Relaxed crystal structures

Sc2NF2 (P-3m1), relaxed in r2SCAN:
{"group": "P-3m1", "cell": {"a": 3.189, "c": 7.006}, "sites": [["N", "1a", 0, 0, 0], ["Sc", "2d", "1/3", "2/3", 0.1741], ["F", "2d", "2/3", "1/3", 0.3408]]}

Sc5N4F (I4/m), relaxed in r2SCAN:
{"group": "I4/m", "cell": {"a": 7.168, "c": 4.495}, "sites": [["F", "2a", 0, 0, 0], ["N", "8h", 0.2046, 0.3991, 0], ["Sc", "2b", 0, 0, 0.5], ["Sc", "8h", 0.318, 0.1114, 0]]}

Sc5N4H (I4/m), relaxed in r2SCAN:
{"group": "I4/m", "cell": {"a": 7.179, "c": 4.463}, "sites": [["H", "2a", 0, 0, 0], ["N", "8h", 0.2042, 0.4004, 0], ["Sc", "2b", 0, 0, 0.5], ["Sc", "8h", 0.3171, 0.1127, 0]]}

Sc18O4N13H (P4/mmm), relaxed in r2SCAN:
{"group": "P4/mmm", "cell": {"a": 9.528, "c": 4.472}, "sites": [["H", "1a", 0, 0, 0], ["N", "4l", 0.3352, 0, 0], ["N", "4j", 0.333, 0.333, 0], ["N", "1d", 0.5, 0.5, 0.5], ["N", "4k", 0.1663, 0.1663, 0.5], ["O", "4o", 0.1671, 0.5, 0.5], ["Sc", "1b", 0, 0, 0.5], ["Sc", "4m", 0.3247, 0, 0.5], ["Sc", "4k", 0.3351, 0.3351, 0.5], ["Sc", "1c", 0.5, 0.5, 0], ["Sc", "4j", 0.1757, 0.1757, 0], ["Sc", "4n", 0.1652, 0.5, 0]]}

Sc18C2O6N9H (Pmmm), relaxed in r2SCAN:
{"group": "Pmmm", "cell": {"a": 9.549, "b": 9.6, "c": 4.483}, "sites": [["H", "1a", 0, 0, 0], ["C", "2i", 0.3305, 0, 0], ["O", "2m", 0, 0.3427, 0], ["N", "4y", 0.3301, 0.3368, 0], ["N", "1h", 0.5, 0.5, 0.5], ["N", "4z", 0.1633, 0.1711, 0.5], ["O", "2l", 0.1632, 0.5, 0.5], ["O", "2p", 0.5, 0.1727, 0.5], ["Sc", "1c", 0, 0, 0.5], ["Sc", "2j", 0.327, 0, 0.5], ["Sc", "2n", 0, 0.3224, 0.5], ["Sc", "4z", 0.3361, 0.3341, 0.5], ["Sc", "1f", 0.5, 0.5, 0], ["Sc", "4y", 0.1771, 0.1733, 0], ["Sc", "2k", 0.1743, 0.5, 0], ["Sc", "2o", 0.5, 0.166, 0]]}

Sc18CO6N11 (Pmm2), relaxed in r2SCAN:
{"group": "Pmm2", "cell": {"a": 9.518, "b": 4.481, "c": 9.529}, "sites": [["O", "1a", 0, 0, 0], ["O", "2e", 0.3348, 0, 0.0008], ["N", "1d", 0.5, 0.5, 0.1681], ["N", "2f", 0.1689, 0.5, 0.1659], ["C", "1a", 0, 0, 0.3364], ["N", "2e", 0.3355, 0, 0.3359], ["O", "1d", 0.5, 0.5, 0.502], ["O", "2f", 0.1696, 0.5, 0.5043], ["N", "1a", 0, 0, 0.6706], ["N", "2e", 0.3344, 0, 0.6696], ["N", "1d", 0.5, 0.5, 0.8357], ["N", "2f", 0.1667, 0.5, 0.8356], ["Sc", "1b", 0, 0.5, 0.0024], ["Sc", "2f", 0.3333, 0.5, 0.0019], ["Sc", "1c", 0.5, 0, 0.1753], ["Sc", "2e", 0.1666, 0, 0.1743], ["Sc", "1b", 0, 0.5, 0.3303], ["Sc", "2f", 0.3328, 0.5, 0.329], ["Sc", "1c", 0.5, 0, 0.502], ["Sc", "2e", 0.1664, 0, 0.5018], ["Sc", "1b", 0, 0.5, 0.6745], ["Sc", "2f", 0.3331, 0.5, 0.6747], ["Sc", "1c", 0.5, 0, 0.8292], ["Sc", "2e", 0.1665, 0, 0.8292]]}

Sc15CO6N8 (Immm), relaxed in r2SCAN:
{"group": "Immm", "cell": {"a": 9.531, "b": 15.861, "c": 4.482}, "sites": [["C", "2a", 0, 0, 0], ["O", "4e", 0.3399, 0, 0], ["O", "4g", 0, 0.2011, 0], ["O", "4g", 0, 0.4025, 0], ["N", "8n", 0.3369, 0.2002, 0], ["N", "8n", 0.328, 0.3989, 0], ["Sc", "8n", 0.165, 0.0994, 0], ["Sc", "8n", 0.1737, 0.2994, 0], ["Sc", "4f", 0.1756, 0.5, 0], ["Sc", "4h", 0, 0.3935, 0.5], ["Sc", "4h", 0, 0.1979, 0.5], ["Sc", "2c", 0.5, 0.5, 0]]}

Sc17CO6N10 (C2/m), relaxed in r2SCAN:
{"group": "I2/m", "cell": {"a": 13.077, "b": 4.484, "c": 13.091, "beta": 89.9}, "sites": [["C", "2a", 0, 0, 0], ["O", "4i", 0.238, 0, 0.0581], ["O", "4i", 0.9425, 0, 0.2371], ["O", "4i", 0.471, 0, 0.1164], ["N", "4i", 0.8844, 0, 0.4714], ["N", "4i", 0.1766, 0, 0.2966], ["N", "4i", 0.7021, 0, 0.1765], ["N", "4i", 0.4104, 0, 0.3491], ["N", "4i", 0.6494, 0, 0.4097], ["Sc", "2b", 0, 0.5, 0], ["Sc", "4i", 0.2341, 0.5, 0.0574], ["Sc", "4i", 0.4673, 0.5, 0.1147], ["Sc", "4i", 0.7088, 0.5, 0.1756], ["Sc", "4i", 0.9398, 0.5, 0.2303], ["Sc", "4i", 0.1774, 0.5, 0.2886], ["Sc", "4i", 0.4119, 0.5, 0.3543], ["Sc", "4i", 0.6456, 0.5, 0.4117], ["Sc", "4i", 0.8796, 0.5, 0.4654]]}

Sc17CO6N10 (C2/m), relaxed in PBEsol:
{"group": "I2/m", "cell": {"a": 12.985, "b": 4.451, "c": 12.998, "beta": 89.89}, "sites": [["C", "2a", 0, 0, 0], ["O", "4i", 0.2378, 0, 0.0581], ["O", "4i", 0.9425, 0, 0.2368], ["O", "4i", 0.4711, 0, 0.1164], ["N", "4i", 0.8843, 0, 0.4714], ["N", "4i", 0.1767, 0, 0.2964], ["N", "4i", 0.7023, 0, 0.1764], ["N", "4i", 0.4105, 0, 0.3494], ["N", "4i", 0.6492, 0, 0.4098], ["Sc", "2b", 0, 0.5, 0], ["Sc", "4i", 0.234, 0.5, 0.0575], ["Sc", "4i", 0.4676, 0.5, 0.1149], ["Sc", "4i", 0.7086, 0.5, 0.1757], ["Sc", "4i", 0.9399, 0.5, 0.2304], ["Sc", "4i", 0.1774, 0.5, 0.289], ["Sc", "4i", 0.4117, 0.5, 0.354], ["Sc", "4i", 0.6459, 0.5, 0.4115], ["Sc", "4i", 0.8797, 0.5, 0.4657]]}
